Relaxed point defects in NiBi2O4 (P4/ncc)

Each is one defect in a periodic cell, named by the atoms that it adds and removes. Nearby atoms may have rearranged, and its site needn't be the most stable one. Unless it was free, the lattice is the bulk crystal's, which may come from another functional.

One Ni vacancy (Bi16Ni7O32, charge -2), loosely relaxed in r2SCAN:
55
Lattice="0 8.2998 -5.9246 8.2998 0 -5.9246 -8.2998 0 -5.9246" pbc="T T T"
O -2.894 7.898 -15.382
O -0.386 7.002 -15.252
Bi -0.759 3.413 -13.358
Bi 0.693 7.583 -13.307
O -0.405 5.388 -12.464
O -3.747 7.057 -12.462
O -2.904 4.54 -12.371
Ni -2.076 6.221 -12.359
O 4.541 7.05 -12.368
O -1.249 7.903 -12.366
O 0.017 2.87 -11.314
O 2.873 4.127 -11.314
Bi -0.552 0.653 -10.437
Bi 4.705 3.484 -10.437
Bi 0.658 4.702 -10.438
Bi -4.812 7.743 -10.435
Bi -3.419 3.455 -10.336
Bi 3.455 7.565 -10.336
O 7.041 4.544 -9.455
O -3.754 5.405 -9.457
O -0.4 7.04 -9.453
O -1.295 4.532 -9.328
O 4.534 5.44 -9.332
Ni -2.076 6.222 -9.339
Ni 6.224 6.222 -9.341
O -2.856 7.913 -9.331
O 2.929 0.417 -8.368
O 0.418 1.216 -8.37
Ni -6.227 2.072 -8.407
Ni 2.073 2.073 -8.381
O 3.729 2.93 -8.369
O 1.215 3.727 -8.37
O -4.565 2.932 -8.342
O -7.085 3.735 -8.344
Bi -3.39 0.733 -7.435
Bi 4.861 0.692 -7.384
Bi -0.717 3.452 -7.381
Bi -4.888 4.908 -7.433
Bi 3.451 4.862 -7.383
Bi 0.733 7.538 -7.431
O -2.912 4.551 -6.539
O -1.244 7.893 -6.537
O -0.396 5.395 -6.444
Ni -2.077 6.222 -6.434
O -7.024 0.017 -5.391
O 1.209 0.41 -5.391
O 3.737 1.208 -5.39
O -4.171 1.271 -5.393
Ni 2.074 2.073 -5.427
O 0.41 2.937 -5.388
O 2.938 3.736 -5.388
Bi -0.732 0.688 -4.412
Bi 0.69 4.879 -4.413
O 2.933 0.411 -2.418
O 0.411 1.213 -2.419

One Bi vacancy (Bi15Ni8O32, charge -3), loosely relaxed in r2SCAN:
55
Lattice="0 8.2998 -5.9246 8.2998 0 -5.9246 -8.2998 0 -5.9246" pbc="T T T"
O -0.399 7.037 -15.418
O -2.917 7.898 -15.343
Bi -0.632 3.388 -13.323
Bi 0.623 7.674 -13.176
O -1.389 7.909 -12.568
O -2.939 4.532 -12.365
Ni -2.111 6.217 -12.361
O -3.808 7.027 -12.407
O 4.538 7.082 -12.391
O 7.034 7.922 -12.39
O -0.428 5.394 -12.324
Ni 2.083 2.077 -11.348
O 0.403 2.918 -11.319
O 2.957 3.737 -11.343
Bi -0.674 0.675 -10.365
Bi -3.444 3.447 -10.369
Bi 4.885 3.418 -10.368
Bi 3.354 7.703 -10.418
Bi 0.595 4.949 -10.321
Bi -4.857 7.607 -10.347
O -1.308 4.462 -9.408
O 7.075 4.538 -9.425
O 4.564 5.345 -9.393
O -3.783 5.388 -9.416
Ni 6.225 6.219 -9.389
O -2.933 7.85 -9.361
Ni -2.076 6.182 -9.321
O -0.353 6.835 -9.297
O 2.916 0.421 -8.395
Ni -6.212 2.114 -8.375
Ni 2.067 2.085 -8.422
O -4.528 2.942 -8.372
O 3.74 2.916 -8.389
O 0.38 1.27 -8.347
O -7.022 3.809 -8.329
O 1.219 3.764 -8.346
Bi 0.633 7.669 -7.562
Bi 4.911 0.667 -7.495
Bi -3.377 0.637 -7.417
Bi -4.856 4.859 -7.393
Bi 3.445 4.858 -7.421
Bi -0.669 3.388 -7.319
O -2.915 4.562 -6.424
O -0.419 5.382 -6.416
Ni -2.082 6.235 -6.39
O 1.465 0.357 -5.514
Ni 2.12 2.079 -5.49
O 0.452 2.937 -5.451
O -4.537 1.226 -5.388
O 3.838 1.309 -5.404
O 2.914 3.786 -5.397
O -7.035 0.402 -5.321
Bi 0.696 4.864 -4.461
O 2.91 0.432 -2.488
O 0.396 1.391 -2.241

One interstitial O atom (Bi16Ni8O33, charge -2), loosely relaxed in r2SCAN:
57
Lattice="0 8.2998 -5.9246 8.2998 0 -5.9246 -8.2998 0 -5.9246" pbc="T T T"
O -2.869 7.88 -15.423
O -0.406 7.024 -15.346
Bi -0.7 3.402 -13.331
Bi 0.721 7.59 -13.345
O -2.898 4.497 -12.369
O -0.382 5.35 -12.404
O 4.516 7.065 -12.401
O -1.217 7.819 -12.376
O 7.034 7.915 -12.364
Ni -2.057 6.167 -12.308
O -3.723 7.03 -12.264
Ni 2.022 2.032 -11.388
O 2.884 3.697 -11.436
O 0.352 2.873 -11.32
Bi 4.869 3.368 -10.477
Bi -0.739 0.677 -10.358
Bi -3.422 3.439 -10.36
Bi 0.671 4.834 -10.334
Bi -4.851 7.553 -10.345
Bi 3.465 7.582 -10.334
O -1.299 4.531 -9.499
O 7.052 4.504 -9.409
O -3.762 5.391 -9.428
O 4.499 5.432 -9.382
Ni -2.072 6.215 -9.369
Ni 6.204 6.197 -9.368
O -0.366 6.978 -9.374
O -2.914 7.91 -9.413
O 0.364 1.222 -8.359
Ni -6.223 2.047 -8.393
Ni 2.059 2.066 -8.394
O -4.531 2.896 -8.356
O 1.292 3.77 -8.381
O 2.885 0.375 -8.344
O 3.74 2.839 -8.257
O -7.051 3.736 -8.341
Bi 4.833 0.715 -7.409
Bi -4.893 4.83 -7.424
Bi 3.447 4.806 -7.432
Bi 0.687 7.606 -7.427
Bi -3.395 0.712 -7.297
Bi -0.769 3.398 -7.283
O -2.947 4.592 -6.455
Ni -2.109 6.247 -6.379
O -0.443 5.385 -6.333
O -2.078 2.06 -5.911
O 1.253 0.417 -5.511
Ni 2.114 2.082 -5.461
O -7.09 0.354 -5.359
O -4.622 1.196 -5.395
O 3.782 1.238 -5.4
O 0.459 2.92 -5.387
O 2.926 3.76 -5.359
Bi -0.733 0.743 -4.559
Bi 0.689 4.864 -4.415
O 2.848 0.345 -2.456
O 0.395 1.272 -2.336

One interstitial Bi atom (Bi17Ni8O32, charge +1), loosely relaxed in r2SCAN:
57
Lattice="0 8.2998 -5.9246 8.2998 0 -5.9246 -8.2998 0 -5.9246" pbc="T T T"
O -0.456 7.049 -15.493
O -2.873 7.934 -15.402
Bi 0.729 7.537 -13.562
Bi -0.801 3.43 -13.263
O 4.505 7.081 -12.562
O -1.224 7.882 -12.527
O -2.97 4.594 -12.376
O -0.448 5.394 -12.362
Ni -2.101 6.246 -12.365
O -3.754 7.116 -12.42
O 6.952 7.866 -12.257
O 2.771 3.817 -11.385
Ni 1.981 2.113 -11.341
O 0.294 2.922 -11.27
O 1.191 0.431 -11.118
Bi 3.616 7.551 -10.586
Bi -4.936 7.614 -10.462
Bi -3.476 3.509 -10.389
Bi 4.692 3.564 -10.399
Bi -0.818 0.79 -10.325
Bi 0.629 4.877 -10.345
O -2.852 7.961 -9.655
O -3.816 5.47 -9.469
O -1.34 4.521 -9.395
O 6.974 4.506 -9.404
O 4.458 5.487 -9.415
Ni 6.194 6.229 -9.404
Ni -2.091 6.226 -9.336
O -0.375 6.832 -9.032
O 2.937 0.439 -8.515
Ni 2.041 2.103 -8.476
O 0.363 1.242 -8.432
O -4.654 2.926 -8.427
O 1.193 3.773 -8.367
O 3.699 2.955 -8.347
O -7.16 3.713 -8.292
Ni -6.304 2.069 -8.198
Bi -3.575 0.746 -7.545
Bi 4.844 0.795 -7.516
Bi -4.945 4.868 -7.498
Bi -0.749 3.442 -7.444
Bi 3.383 4.911 -7.387
Bi 0.63 7.436 -6.987
O -3.023 4.545 -6.508
O -0.515 5.333 -6.354
Ni -2.172 6.198 -6.408
O 1.606 0.365 -6.024
Ni 2.18 2.087 -5.688
O -4.641 1.276 -5.46
O 3.904 1.332 -5.529
O 0.417 2.802 -5.501
O 2.863 3.796 -5.404
Bi -1.681 1.052 -5.051
Bi 0.627 4.727 -4.419
Bi 0.746 0.297 -3.932
O 2.812 0.373 -2.403
O 0.369 1.24 -1.878

O in place of one Ni atom (Bi16Ni7O33, charge -2), loosely relaxed in r2SCAN:
56
Lattice="0 8.2998 -5.9246 8.2998 0 -5.9246 -8.2998 0 -5.9246" pbc="T T T"
O -2.881 7.871 -15.333
O -0.378 6.903 -15.157
Bi -0.738 3.485 -13.421
Bi 0.733 7.6 -13.269
O -3.73 7.063 -12.458
O -2.882 4.553 -12.38
O -0.377 5.412 -12.407
O 4.57 7.079 -12.365
O -1.232 7.925 -12.364
Ni -2.056 6.242 -12.343
O 0.911 1.969 -11.428
O 2.834 4.213 -11.328
O -7.026 7.741 -11.257
O -0.077 3.049 -11.188
Bi -0.454 0.503 -10.456
Bi 4.635 3.48 -10.476
Bi 0.723 4.925 -10.356
Bi -4.781 7.731 -10.425
Bi -3.417 3.478 -10.33
Bi 3.491 7.598 -10.335
O 7.023 4.497 -9.453
O -3.732 5.433 -9.458
O -0.39 7.062 -9.536
O -1.256 4.596 -9.362
Ni -2.061 6.265 -9.363
O 4.52 5.435 -9.346
Ni 6.213 6.183 -9.303
O -2.807 7.972 -9.321
O 0.446 1.201 -8.368
Ni -6.216 2.096 -8.414
Ni 2.093 2.082 -8.393
O 3.742 2.947 -8.376
O 1.229 3.748 -8.397
O 2.956 0.435 -8.348
O -4.554 2.955 -8.343
O -7.062 3.769 -8.345
Bi 0.759 7.521 -7.497
Bi -3.392 0.746 -7.422
Bi 4.893 0.72 -7.38
Bi -0.698 3.438 -7.423
Bi -4.885 4.935 -7.449
Bi 3.468 4.882 -7.386
O -1.217 7.888 -6.607
O -2.914 4.563 -6.55
O -0.391 5.384 -6.481
Ni -2.063 6.226 -6.464
O 1.233 0.442 -5.381
O 3.767 1.249 -5.363
O -4.25 1.281 -5.421
Ni 2.092 2.101 -5.433
O 0.418 2.947 -5.439
O 2.951 3.767 -5.385
Bi 0.683 4.922 -4.454
Bi -0.716 0.751 -4.431
O 0.418 1.227 -2.469
O 2.945 0.432 -2.422

O in place of one Bi atom (Bi15Ni8O33, charge -3), loosely relaxed in r2SCAN:
56
Lattice="0 8.2998 -5.9246 8.2998 0 -5.9246 -8.2998 0 -5.9246" pbc="T T T"
O -0.406 7.049 -15.443
O -2.909 7.916 -15.327
Bi -0.646 3.431 -13.354
Bi 0.628 7.642 -13.213
O -1.381 7.896 -12.566
O -2.959 4.537 -12.384
Ni -2.121 6.214 -12.365
O -3.817 7.034 -12.414
O 4.549 7.093 -12.373
O 7.044 7.939 -12.362
O -0.427 5.403 -12.316
Ni 2.081 2.088 -11.329
O 0.396 2.923 -11.317
O 2.947 3.745 -11.327
O 1.238 0.43 -11.227
Bi -3.465 3.412 -10.408
Bi 4.878 3.43 -10.367
Bi -4.943 7.591 -10.374
Bi 3.352 7.728 -10.416
Bi -0.738 0.692 -10.347
Bi 0.635 4.844 -10.341
O 7.087 4.549 -9.466
O -3.931 5.348 -9.47
O -1.35 4.406 -9.442
O 4.571 5.35 -9.401
Ni -2.239 6.09 -9.376
Ni 6.228 6.226 -9.406
O -0.544 6.636 -9.41
O -3.029 7.772 -9.384
O -0.271 8.057 -9.347
O 2.908 0.41 -8.414
O 0.37 1.253 -8.35
Ni 2.054 2.072 -8.429
O 3.727 2.916 -8.4
Ni -6.128 2.22 -8.309
O -4.429 2.972 -8.348
O 1.196 3.739 -8.349
O -6.976 3.911 -8.326
Bi 4.918 0.645 -7.53
Bi -3.351 0.654 -7.39
Bi -4.842 4.887 -7.384
Bi 3.439 4.863 -7.447
Bi 0.725 7.819 -7.448
Bi -0.701 3.383 -7.327
O -0.414 5.377 -6.453
O -2.895 4.572 -6.413
Ni -2.065 6.244 -6.386
O 1.52 0.346 -5.595
Ni 2.119 2.082 -5.53
O 0.441 2.925 -5.454
O -4.55 1.224 -5.376
O 3.845 1.321 -5.423
O 2.886 3.786 -5.434
Bi 0.713 4.873 -4.514
O 2.918 0.492 -2.452
O 0.533 1.582 -1.97

O in place of one Bi atom (Bi15Ni8O33, charge -5), loosely relaxed in r2SCAN:
56
Lattice="0 8.2998 -5.9246 8.2998 0 -5.9246 -8.2998 0 -5.9246" pbc="T T T"
O -0.382 7.018 -15.396
Bi -0.643 3.343 -13.319
Bi 0.681 7.684 -13.136
O -1.374 7.797 -12.555
O -0.383 5.342 -12.387
O 4.537 7.088 -12.415
O 7.044 7.963 -12.361
O -2.886 4.425 -12.346
Ni -2.082 6.116 -12.327
O -3.767 6.938 -12.193
O 3.011 3.634 -11.417
Ni 2.096 2.004 -11.331
O 0.435 2.874 -11.33
O 1.263 0.35 -11.185
Bi 4.994 3.297 -10.47
Bi 3.407 7.659 -10.355
Bi -0.703 0.654 -10.337
Bi -3.396 3.399 -10.337
Bi 0.671 4.884 -10.316
Bi -4.852 7.501 -10.26
O -1.295 4.475 -9.574
O 5.453 7.884 -9.527
O 7.107 4.51 -9.404
O -3.737 5.352 -9.381
Ni 6.23 6.198 -9.384
O 4.557 5.374 -9.346
Ni -2.037 6.166 -9.328
O -0.296 6.794 -9.264
O -2.927 7.834 -9.31
Ni -6.209 2.062 -8.372
Ni 2.093 2.079 -8.383
O 1.375 3.806 -8.427
O 2.91 0.388 -8.31
O 0.369 1.277 -8.285
O 3.78 2.819 -8.253
O -4.501 2.894 -8.335
O -7.003 3.768 -8.299
Bi 3.482 4.806 -7.454
Bi 0.688 7.653 -7.523
Bi 4.909 0.699 -7.446
Bi -4.856 4.811 -7.366
Bi -3.263 0.627 -7.194
Bi -0.697 3.378 -7.204
O -2.902 4.633 -6.387
O -0.42 5.431 -6.271
Ni -2.081 6.286 -6.342
O -2.11 2.119 -6.033
O 1.462 0.389 -5.483
O 3.851 1.294 -5.36
Ni 2.156 2.102 -5.443
O 0.527 3.003 -5.422
O -4.552 1.138 -5.289
O 2.965 3.791 -5.316
Bi 0.734 4.924 -4.412
O 2.803 0.344 -2.521
O 0.394 1.357 -2.237

Ni in place of one Bi atom (Bi15Ni9O32, charge -1), loosely relaxed in r2SCAN:
56
Lattice="0 8.2998 -5.9246 8.2998 0 -5.9246 -8.2998 0 -5.9246" pbc="T T T"
O -0.44 7.143 -15.29
O -2.925 7.943 -15.332
Bi -0.71 3.437 -13.392
Bi 0.757 7.689 -13.317
O -2.842 4.565 -12.405
O -0.332 5.329 -12.433
O 4.474 7.098 -12.387
O 6.99 7.938 -12.354
O -3.629 7.087 -12.259
Ni -1.945 6.23 -12.205
O -0.969 7.813 -11.953
Ni 2.026 2.09 -11.38
O 0.359 2.925 -11.328
O 2.879 3.756 -11.301
Bi -0.746 0.747 -10.368
Bi -3.454 3.455 -10.37
Bi 4.84 3.46 -10.369
Bi -4.875 7.609 -10.37
Bi 3.435 7.684 -10.394
Ni 0.003 8.296 -10.369
Bi 0.618 4.867 -10.342
O -1.33 4.507 -9.421
O 7.051 4.601 -9.384
O -3.871 5.359 -9.4
O 4.545 5.423 -9.436
Ni 6.211 6.276 -9.355
Ni -2.19 6.189 -9.309
O -3.031 7.854 -9.328
O -0.556 6.956 -9.237
Ni -6.23 1.946 -8.531
O -7.086 3.63 -8.478
O 2.87 0.48 -8.392
O 0.365 1.31 -8.382
Ni 2.048 2.155 -8.418
O 3.729 2.984 -8.37
O -4.564 2.843 -8.332
O 1.205 3.827 -8.349
Bi 4.862 0.707 -7.467
Bi -4.924 4.792 -7.411
Bi 3.509 4.925 -7.399
Bi 0.61 7.544 -7.417
Bi -3.436 0.709 -7.344
Bi -0.702 3.441 -7.341
O -2.98 4.573 -6.442
O -0.478 5.434 -6.421
Ni -2.154 6.255 -6.393
O 1.344 0.558 -5.574
Ni 2.112 2.19 -5.502
O 0.447 3.031 -5.481
O -7.141 0.442 -5.444
O -4.599 1.249 -5.426
O 3.794 1.331 -5.389
O 2.94 3.873 -5.41
Bi 0.688 4.875 -4.444
O 0.487 0.969 -2.859
O 2.97 0.333 -2.377

Bi in place of one O atom (Bi17Ni8O31, charge +1), loosely relaxed in r2SCAN:
56
Lattice="0 8.2998 -5.9246 8.2998 0 -5.9246 -8.2998 0 -5.9246" pbc="T T T"
O -0.339 6.961 -15.33
O -2.847 7.855 -15.283
Bi 0.792 7.502 -13.326
O -0.43 5.196 -12.832
O -2.883 4.425 -12.427
Ni -2.021 6.08 -12.411
O 4.537 7.057 -12.373
O -1.149 7.733 -12.372
O -3.678 6.99 -12.338
O 7.018 7.939 -12.276
Ni 2.051 2.191 -11.371
O 1.161 0.546 -11.268
O 2.91 3.85 -11.326
Bi -0.044 3.478 -11.239
Bi 4.784 3.402 -10.428
Bi -4.826 7.605 -10.368
Bi 3.513 7.616 -10.353
Bi -3.471 3.431 -10.325
Bi -0.803 0.565 -10.205
O 7.076 4.578 -9.856
Bi 1.016 5.407 -9.517
O -3.769 5.407 -9.416
O 4.585 5.354 -9.417
Ni 6.257 6.176 -9.442
O -2.919 7.917 -9.414
Ni -2.106 6.245 -9.277
O -0.465 7.099 -9.339
O -1.172 4.664 -9.097
O -7.108 3.724 -8.574
Ni -6.222 2.082 -8.462
O 2.907 0.37 -8.366
Ni 2.044 2.027 -8.392
O 3.71 2.89 -8.421
O 0.393 1.148 -8.283
O -4.556 2.912 -8.349
Bi 7.385 3.393 -8.1
O 1.21 3.672 -8.127
Bi 4.848 0.699 -7.412
Bi 3.524 4.827 -7.405
Bi -4.858 4.87 -7.41
Bi -3.445 0.659 -7.338
Bi -0.805 3.425 -7.275
Bi 0.721 7.789 -7.242
O -2.911 4.565 -6.48
O -0.383 5.409 -6.486
Ni -2.076 6.241 -6.387
Ni 2.116 2.036 -5.452
O 1.3 0.332 -5.402
O -4.477 1.215 -5.408
O 3.821 1.259 -5.371
O 0.449 2.874 -5.383
O 2.925 3.718 -5.404
Bi 0.869 4.873 -4.625
Bi -0.678 0.645 -4.549
O 0.393 1.262 -2.525
O 2.924 0.398 -2.392

Bi in place of one O atom (Bi17Ni8O31, charge -1), loosely relaxed in r2SCAN:
56
Lattice="0 8.2998 -5.9246 8.2998 0 -5.9246 -8.2998 0 -5.9246" pbc="T T T"
O -2.824 7.775 -15.246
O -0.287 6.37 -14.817
Bi -0.812 4.213 -13.689
Bi 0.792 7.612 -13.076
O -3.77 7.118 -12.418
O -2.929 4.69 -12.276
O 4.595 7.106 -12.339
O -1.263 8.059 -12.335
Ni -2.085 6.388 -12.189
O -0.339 5.699 -12.085
Ni 2.098 1.909 -11.428
O 2.785 3.687 -11.382
Bi -0.267 2.65 -11.3
Bi 4.76 3.38 -10.484
Bi -3.441 3.54 -10.325
Bi -4.799 7.621 -10.34
Bi 3.51 7.607 -10.337
Bi -0.59 0.038 -10.232
Bi 0.771 5.056 -10.133
O 4.471 5.353 -9.539
Ni 6.21 6.012 -9.463
O -0.442 7.128 -9.458
O -2.87 8.029 -9.366
O -1.278 4.697 -9.27
O -3.794 5.48 -9.333
Ni -2.105 6.334 -9.268
O -7.036 3.866 -8.562
Ni -6.251 2.148 -8.453
Ni 2.094 2.036 -8.368
O 3.77 2.918 -8.352
O 2.981 0.404 -8.332
O 0.437 1.148 -8.283
O -4.585 2.969 -8.344
O 1.258 3.711 -8.239
Bi -0.741 3.391 -7.452
Bi 0.773 7.62 -7.525
Bi -3.425 0.751 -7.416
Bi 4.923 0.762 -7.354
Bi -4.927 4.882 -7.392
Bi 3.452 4.857 -7.431
O -0.394 5.373 -6.633
O -2.969 4.544 -6.508
Ni -2.066 6.207 -6.479
O -1.192 7.858 -6.54
O -6.875 0.154 -5.476
O 0.46 2.855 -5.491
O 2.935 3.759 -5.473
O -4.384 1.223 -5.424
Ni 2.135 2.066 -5.444
O 3.827 1.265 -5.341
O 1.278 0.415 -5.231
Bi 0.782 4.84 -4.686
Bi -0.716 0.851 -4.383
O -1.341 4.414 -4.153
O 0.391 1.281 -2.46
O 2.913 0.463 -2.444

Bi in place of one Ni atom (Bi17Ni7O32, charge +1), loosely relaxed in r2SCAN:
56
Lattice="0 8.2998 -5.9246 8.2998 0 -5.9246 -8.2998 0 -5.9246" pbc="T T T"
O -2.881 7.901 -15.37
O -0.404 7.008 -15.256
Bi -0.828 3.466 -13.355
Bi 0.718 7.631 -13.329
O -2.906 4.534 -12.361
O -0.412 5.413 -12.448
O -3.736 7.04 -12.446
O 4.533 7.058 -12.359
O -1.242 7.918 -12.357
O 7.039 7.888 -12.445
Ni -2.074 6.226 -12.35
Bi 2.076 2.08 -11.598
O 0.006 2.981 -11.277
O 2.98 4.148 -11.277
Bi -0.786 0.557 -10.391
Bi 4.934 3.6 -10.394
Bi 0.554 4.936 -10.394
Bi -4.703 7.516 -10.394
Bi -3.451 3.439 -10.34
Bi 3.44 7.605 -10.338
O 7.031 4.551 -9.445
O -3.75 5.419 -9.448
O -0.4 7.032 -9.445
O -1.294 4.556 -9.332
O 4.554 5.446 -9.334
Ni -2.075 6.226 -9.318
Ni 6.225 6.227 -9.316
O -2.855 7.897 -9.334
Ni 2.076 2.077 -8.51
O 2.908 0.404 -8.415
O 0.405 1.244 -8.417
Ni -6.224 2.077 -8.369
O 3.748 2.909 -8.414
O 1.243 3.749 -8.416
O -5.343 0.425 -8.311
O -4.571 2.957 -8.311
O -7.104 3.729 -8.312
Bi -3.319 0.688 -7.431
Bi 4.821 0.72 -7.404
Bi -0.67 3.434 -7.405
Bi 3.433 4.823 -7.406
Bi -4.835 4.98 -7.429
Bi 0.686 7.472 -7.431
O -2.887 4.564 -6.523
O -0.381 5.394 -6.435
Ni -2.074 6.226 -6.425
O -7.13 0.011 -5.354
O 1.238 0.409 -5.378
O -4.156 1.172 -5.354
O 3.744 1.238 -5.378
Ni 2.076 2.077 -5.415
O 0.407 2.915 -5.376
O 2.915 3.746 -5.376
Bi -0.695 0.711 -4.415
Bi 0.711 4.848 -4.414
O 0.424 1.196 -2.388
